Relaxed structures from a DFT study of GaMe3 adsorbed on bare Ru(0001)

They can include metastable forms and reference structures, such as a clean host or a free molecule. Learned potentials proposed many of the starting structures, and made any amorphous part.

A slab (C3GaH9Ru64), relaxed in r2SCAN+rVV10 with the first 32 atoms held:
77
Lattice="10.788 0 0 -5.394 9.3427 0 0 0 27" pbc="T T F"
Ru 0 1.557 5
Ru 2.697 1.557 5
Ru 5.394 1.557 5
Ru 8.091 1.557 5
Ru -1.349 3.893 5
Ru 1.349 3.893 5
Ru 4.045 3.893 5
Ru 6.743 3.893 5
Ru -2.697 6.229 5
Ru 0 6.229 5
Ru 2.697 6.229 5
Ru 5.394 6.229 5
Ru -4.045 8.564 5
Ru -1.349 8.564 5
Ru 1.349 8.564 5
Ru 4.045 8.564 5
Ru 1.349 0.779 7.126
Ru 4.045 0.779 7.126
Ru 6.743 0.779 7.126
Ru 9.44 0.779 7.126
Ru 0 3.114 7.126
Ru 2.697 3.114 7.126
Ru 5.394 3.114 7.126
Ru 8.091 3.114 7.126
Ru -1.349 5.45 7.126
Ru 1.349 5.45 7.126
Ru 4.045 5.45 7.126
Ru 6.743 5.45 7.126
Ru -2.697 7.786 7.126
Ru 0 7.786 7.126
Ru 2.697 7.786 7.126
Ru 5.394 7.786 7.126
Ru 0.015 1.549 9.242
Ru 2.712 1.563 9.223
Ru 5.396 1.553 9.247
Ru 8.113 1.55 9.242
Ru -1.331 3.878 9.241
Ru 1.351 3.881 9.249
Ru -2.693 6.229 9.247
Ru 0.006 6.234 9.243
Ru -4.043 8.548 9.223
Ru -1.34 8.559 9.236
Ru 1.347 8.556 9.243
Ru 4.057 8.568 9.249
Ru 4.059 3.892 9.254
Ru 6.744 3.892 9.252
Ru 2.706 6.224 9.257
Ru 5.401 6.217 9.253
Ru 1.417 0.739 11.279
Ru 4.023 0.774 11.29
Ru 6.755 0.78 11.313
Ru 2.711 3.108 11.294
Ru 5.379 3.119 11.29
Ru 8.058 3.135 11.279
Ru -1.343 5.439 11.313
Ru 4.053 5.445 11.299
Ru 1.385 5.471 11.279
Ru 6.731 5.46 11.29
Ru 2.696 7.743 11.279
Ru -2.704 7.807 11.29
Ru -0.009 7.79 11.287
Ru 5.408 7.776 11.294
Ru 9.353 0.757 11.407
Ru -0.027 3.197 11.408
H 6.966 0.671 13.198
C 8.123 0.727 13.207
C -0.66 4.255 13.206
H -1.155 5.303 13.199
Ga 0.266 1.398 13.287
H 8.278 1.614 13.83
H -1.383 3.686 13.801
H 0.221 4.457 13.824
H 2.971 9.181 13.799
C 0.127 1.475 15.231
H 0.055 0.462 15.628
H 1.024 1.946 15.636
H -0.746 2.044 15.552

A slab (C3GaH9Ru64), relaxed in rev-vdW-DF2 with the first 32 atoms held:
77
Lattice="10.8452 0 0 -5.4226 9.3922 0 0 0 27.1431" pbc="T T F"
Ru 0 1.565 5.026
Ru 2.711 1.565 5.026
Ru 5.423 1.565 5.026
Ru 8.134 1.565 5.026
Ru -1.356 3.914 5.026
Ru 1.356 3.914 5.026
Ru 4.066 3.914 5.026
Ru 6.779 3.914 5.026
Ru -2.711 6.262 5.026
Ru 0 6.262 5.026
Ru 2.711 6.262 5.026
Ru 5.423 6.262 5.026
Ru -4.066 8.609 5.026
Ru -1.356 8.609 5.026
Ru 1.356 8.609 5.026
Ru 4.066 8.609 5.026
Ru 1.356 0.783 7.164
Ru 4.066 0.783 7.164
Ru 6.779 0.783 7.164
Ru 9.49 0.783 7.164
Ru 0 3.131 7.164
Ru 2.711 3.131 7.164
Ru 5.423 3.131 7.164
Ru 8.134 3.131 7.164
Ru -1.356 5.479 7.164
Ru 1.356 5.479 7.164
Ru 4.066 5.479 7.164
Ru 6.779 5.479 7.164
Ru -2.711 7.827 7.164
Ru 0 7.827 7.164
Ru 2.711 7.827 7.164
Ru 5.423 7.827 7.164
Ru 2.713 1.565 9.295
Ru 5.429 1.558 9.3
Ru 8.144 1.566 9.293
Ru -1.351 3.905 9.293
Ru 1.364 3.905 9.294
Ru 4.071 3.908 9.294
Ru 6.789 3.907 9.296
Ru -2.701 6.26 9.3
Ru 0.007 6.256 9.281
Ru 2.714 6.26 9.3
Ru 5.429 6.261 9.294
Ru -4.066 8.608 9.295
Ru -1.349 8.606 9.282
Ru 1.364 8.606 9.281
Ru 4.079 8.607 9.294
Ru 0.006 1.562 9.351
Ru 4.1 0.788 11.341
Ru 6.753 0.787 11.341
Ru 8.103 3.149 11.348
Ru 2.752 3.152 11.35
Ru -1.372 5.499 11.341
Ru 1.38 5.5 11.342
Ru -2.699 7.796 11.341
Ru 2.705 7.795 11.342
Ru 5.424 7.781 11.35
Ru 1.417 0.747 11.426
Ru 9.432 0.745 11.426
Ru 5.426 3.123 11.352
Ru 0.004 3.199 11.426
Ru 4.065 5.48 11.353
Ru 6.787 5.481 11.352
Ru 0.001 7.826 11.35
H 2.475 0.136 13.3
H 8.378 0.13 13.302
H 0.01 4.418 13.307
Ga 0 1.565 13.449
C 1.704 0.58 13.983
C 9.142 0.58 13.987
C 0 3.531 13.991
H 2.26 1.31 14.589
H 8.58 1.31 14.587
H 0.908 3.642 14.601
H -0.915 3.651 14.589
H -4.074 9.124 14.587
H 4.077 9.129 14.594

A slab (C3GaH9Ru64), relaxed in vdW-DF2 with the first 32 atoms held:
77
Lattice="11.1785 0 0 -5.5893 9.6809 0 0 0 27.9774" pbc="T T F"
Ru 0 1.613 5.181
Ru 2.795 1.613 5.181
Ru 5.589 1.613 5.181
Ru 8.384 1.613 5.181
Ru -1.398 4.034 5.181
Ru 1.398 4.034 5.181
Ru 4.191 4.034 5.181
Ru 6.987 4.034 5.181
Ru -2.795 6.455 5.181
Ru 0 6.455 5.181
Ru 2.795 6.455 5.181
Ru 5.589 6.455 5.181
Ru -4.191 8.874 5.181
Ru -1.398 8.874 5.181
Ru 1.398 8.874 5.181
Ru 4.191 8.874 5.181
Ru 1.398 0.807 7.384
Ru 4.191 0.807 7.384
Ru 6.987 0.807 7.384
Ru 9.782 0.807 7.384
Ru 0 3.227 7.384
Ru 2.795 3.227 7.384
Ru 5.589 3.227 7.384
Ru 8.384 3.227 7.384
Ru -1.398 5.647 7.384
Ru 1.398 5.647 7.384
Ru 4.191 5.647 7.384
Ru 6.987 5.647 7.384
Ru -2.795 8.068 7.384
Ru 0 8.068 7.384
Ru 2.795 8.068 7.384
Ru 5.589 8.068 7.384
Ru 0.005 1.612 9.573
Ru 2.782 1.608 9.587
Ru 5.601 1.609 9.588
Ru 8.387 1.611 9.581
Ru -1.394 4.032 9.581
Ru 1.414 4.032 9.562
Ru 4.201 4.029 9.585
Ru 6.992 4.032 9.567
Ru -2.784 6.447 9.59
Ru 5.598 6.449 9.585
Ru 0.01 6.45 9.574
Ru 2.8 6.451 9.585
Ru -4.193 8.89 9.589
Ru -1.387 8.869 9.571
Ru 1.405 8.867 9.574
Ru 4.202 8.862 9.563
Ru 4.229 0.823 11.685
Ru 6.992 0.798 11.7
Ru 9.782 0.807 11.714
Ru 0.002 3.224 11.716
Ru 2.813 3.246 11.699
Ru 5.601 3.22 11.702
Ru 8.37 3.235 11.718
Ru -1.386 5.644 11.7
Ru 1.403 5.649 11.7
Ru 4.193 5.644 11.705
Ru 6.998 5.64 11.702
Ru -2.79 8.031 11.688
Ru 5.579 8.038 11.698
Ru 0.009 8.063 11.701
Ru 2.796 8.061 11.7
Ru 1.438 0.776 11.809
C 1.868 0.453 13.955
Ga -1.07 2.24 14.014
H -2.834 9.524 14.153
H 2.019 1.433 14.414
H -4.582 9.636 14.406
H 0.483 4.336 14.678
H 3.486 9.536 14.695
C 9.264 0.799 15.201
C -0.191 3.661 15.2
H 8.315 1.213 15.552
H -1.011 4.237 15.637
H 9.934 0.647 16.05
H 0.344 3.13 15.991

A slab (C3GaH9Ru64), relaxed in rev-vdW-DF2 with the first 32 atoms held:
77
Lattice="10.8452 0 0 -5.4226 9.3922 0 0 0 27.1431" pbc="T T F"
Ru 0 1.565 5.026
Ru 2.711 1.565 5.026
Ru 5.423 1.565 5.026
Ru 8.134 1.565 5.026
Ru -1.356 3.914 5.026
Ru 1.356 3.914 5.026
Ru 4.066 3.914 5.026
Ru 6.779 3.914 5.026
Ru -2.711 6.262 5.026
Ru 0 6.262 5.026
Ru 2.711 6.262 5.026
Ru 5.423 6.262 5.026
Ru -4.066 8.609 5.026
Ru -1.356 8.609 5.026
Ru 1.356 8.609 5.026
Ru 4.066 8.609 5.026
Ru 1.356 0.783 7.164
Ru 4.066 0.783 7.164
Ru 6.779 0.783 7.164
Ru 9.49 0.783 7.164
Ru 0 3.131 7.164
Ru 2.711 3.131 7.164
Ru 5.423 3.131 7.164
Ru 8.134 3.131 7.164
Ru -1.356 5.479 7.164
Ru 1.356 5.479 7.164
Ru 4.066 5.479 7.164
Ru 6.779 5.479 7.164
Ru -2.711 7.827 7.164
Ru 0 7.827 7.164
Ru 2.711 7.827 7.164
Ru 5.423 7.827 7.164
Ru -0.001 1.562 9.279
Ru 2.718 1.571 9.299
Ru 5.436 1.569 9.293
Ru 8.146 1.551 9.29
Ru -1.344 3.91 9.29
Ru 1.375 3.91 9.28
Ru 4.073 3.899 9.292
Ru 6.772 3.919 9.28
Ru -2.712 6.255 9.291
Ru 0.01 6.265 9.295
Ru 2.716 6.257 9.295
Ru 5.438 6.255 9.297
Ru -4.055 8.607 9.291
Ru -1.342 8.598 9.3
Ru 1.349 8.609 9.287
Ru 4.077 8.609 9.286
Ru 5.437 3.123 11.349
Ru 6.812 5.454 11.35
Ru 1.382 0.776 11.379
Ru 4.055 0.771 11.38
Ru 6.791 0.791 11.353
Ru 9.492 0.795 11.372
Ru 0.026 3.145 11.367
Ru 8.108 3.144 11.367
Ru 2.709 3.156 11.353
Ru -1.35 5.467 11.355
Ru 1.327 5.459 11.352
Ru 4.069 5.494 11.378
Ru -2.699 7.842 11.38
Ru 0.026 7.806 11.353
Ru 2.726 7.815 11.379
Ru 5.386 7.802 11.372
C 2.719 0.001 13.073
C 4.066 7.038 13.073
Ga 9.448 2.408 13.402
H 1.827 0.513 13.522
H 3.62 0.513 13.508
H 4.062 6.001 13.505
H 3.164 7.556 13.498
H 4.957 7.554 13.52
H -2.697 8.35 13.494
C -1.351 2.396 15.373
H 9.67 1.373 15.733
H -0.543 3.051 15.725
H 8.534 2.758 15.763

A slab (C3GaH9Ru64), relaxed in vdW-DF2 with the first 32 atoms held:
77
Lattice="11.1785 0 0 -5.5893 9.6809 0 0 0 27.9774" pbc="T T F"
Ru 0 1.613 5.181
Ru 2.795 1.613 5.181
Ru 5.589 1.613 5.181
Ru 8.384 1.613 5.181
Ru -1.398 4.034 5.181
Ru 1.398 4.034 5.181
Ru 4.191 4.034 5.181
Ru 6.987 4.034 5.181
Ru -2.795 6.455 5.181
Ru 0 6.455 5.181
Ru 2.795 6.455 5.181
Ru 5.589 6.455 5.181
Ru -4.191 8.874 5.181
Ru -1.398 8.874 5.181
Ru 1.398 8.874 5.181
Ru 4.191 8.874 5.181
Ru 1.398 0.807 7.384
Ru 4.191 0.807 7.384
Ru 6.987 0.807 7.384
Ru 9.782 0.807 7.384
Ru 0 3.227 7.384
Ru 2.795 3.227 7.384
Ru 5.589 3.227 7.384
Ru 8.384 3.227 7.384
Ru -1.398 5.647 7.384
Ru 1.398 5.647 7.384
Ru 4.191 5.647 7.384
Ru 6.987 5.647 7.384
Ru -2.795 8.068 7.384
Ru 0 8.068 7.384
Ru 2.795 8.068 7.384
Ru 5.589 8.068 7.384
Ru -0.002 1.611 9.57
Ru 2.802 1.619 9.585
Ru 5.601 1.617 9.581
Ru 8.397 1.601 9.576
Ru -1.386 4.029 9.577
Ru 1.415 4.03 9.562
Ru 4.198 4.022 9.582
Ru 6.98 4.038 9.56
Ru -2.795 6.45 9.578
Ru 2.799 6.448 9.581
Ru 5.603 6.448 9.584
Ru 0.009 6.457 9.576
Ru -4.182 8.871 9.58
Ru -1.384 8.863 9.586
Ru 1.392 8.873 9.576
Ru 4.202 8.873 9.571
Ru 1.426 0.799 11.719
Ru 4.178 0.795 11.723
Ru 6.996 0.815 11.697
Ru 9.782 0.816 11.722
Ru 0.033 3.245 11.723
Ru 5.606 3.217 11.695
Ru 8.351 3.244 11.724
Ru 2.788 3.253 11.696
Ru -1.392 5.639 11.698
Ru 1.364 5.628 11.694
Ru 7.025 5.62 11.692
Ru 4.196 5.663 11.719
Ru 0.027 8.044 11.696
Ru 5.546 8.039 11.714
Ru -2.782 8.083 11.722
Ru 2.806 8.059 11.719
C 2.801 -0.001 13.571
C 4.217 7.258 13.57
Ga 9.729 2.487 13.801
H 1.917 0.507 13.99
H 3.688 0.506 13.984
H 4.211 6.231 13.973
H 3.322 7.767 13.966
H 5.094 7.766 14
H -2.786 8.652 13.97
C -1.405 2.475 15.819
H -0.8 1.635 16.163
H 8.757 2.376 16.2
H -0.968 3.41 16.173
